Relaxed surfaces of ScSBr (F-43m)

Miller indices refer to the conventional cell with roughly a = 10.6 Å. A slab's termination, or an adsorbate's site, needn't be the most stable one. Unless it was free, the lattice is the bulk crystal's, which may come from another functional.

A (100) slab (8 Br, 8 S and 8 Sc atoms), relaxed in r2SCAN:
24
Lattice="7.6732 0 0 0 7.6732 0 0 0 23.1219" pbc="T T F"
Br 0 2.081 7.212
Br 0 5.592 7.212
S 3.837 2.116 7.606
S 3.837 5.557 7.606
Sc 1.998 3.837 7.758
Sc 5.675 3.837 7.758
Sc 3.837 2.076 10.082
Sc 3.837 5.597 10.082
Br 1.974 0 10.235
Br 5.699 0 10.235
S 2.061 3.837 10.187
S 5.613 3.837 10.187
S 0 1.776 12.935
Br 3.837 1.863 12.887
Br 3.837 5.811 12.887
S 0 5.897 12.935
Sc 1.761 0 13.04
Sc 5.912 0 13.04
Sc 0 1.839 15.364
Sc 0 5.834 15.364
S 1.72 0 15.515
S 5.953 0 15.515
Br 1.755 3.837 15.91
Br 5.918 3.837 15.91

A (100) slab with CO added as an adsorbate (8 Br, 1 C, 1 O, 8 S and 8 Sc atoms), relaxed in r2SCAN with the first 12 atoms held:
26
Lattice="7.6732 0 0 0 7.6732 0 0 0 23.1219" pbc="T T F"
Br 0 2.081 5.962
Br 0 5.592 5.962
S 3.837 2.116 6.356
S 3.837 5.557 6.356
Sc 1.998 3.837 6.508
Sc 5.675 3.837 6.508
Sc 3.837 2.076 8.832
Sc 3.837 5.597 8.832
S 2.061 3.837 8.937
S 5.613 3.837 8.937
Br 1.974 0 8.985
Br 5.699 0 8.985
Br 3.839 1.861 11.645
Br 3.839 5.811 11.632
S 0.002 1.766 11.709
S 0.002 5.892 11.668
Sc 1.754 0.007 11.791
Sc 5.922 0.006 11.792
Sc 0.003 5.8 14.088
Sc 0.002 1.794 14.184
S 1.737 7.618 14.275
S 5.944 7.619 14.277
Br 1.772 3.819 14.656
Br 5.914 3.819 14.675
C 0.056 1.588 16.625
O 0.098 1.47 17.742

A (100) slab with CO added as an adsorbate (8 Br, 1 C, 1 O, 8 S and 8 Sc atoms), relaxed in r2SCAN with the first 12 atoms held:
26
Lattice="7.6732 0 0 0 7.6732 0 0 0 23.1219" pbc="T T F"
Br 0 2.081 5.962
Br 0 5.592 5.962
S 3.837 2.116 6.356
S 3.837 5.557 6.356
Sc 1.998 3.837 6.508
Sc 5.675 3.837 6.508
Sc 3.837 2.076 8.832
Sc 3.837 5.597 8.832
S 2.061 3.837 8.937
S 5.613 3.837 8.937
Br 1.974 0 8.985
Br 5.699 0 8.985
Br 3.838 1.85 11.646
Br 3.838 5.8 11.629
S 0.001 5.885 11.648
S 0.002 1.761 11.749
Sc 1.759 7.665 11.791
Sc 5.917 7.666 11.793
Sc 0.004 5.763 14.069
Sc 0.005 1.754 14.201
S 1.732 7.589 14.267
S 5.95 7.591 14.27
Br 1.772 3.792 14.633
Br 5.915 3.789 14.652
O 0.012 1.588 16.742
C 0.024 1.506 17.869
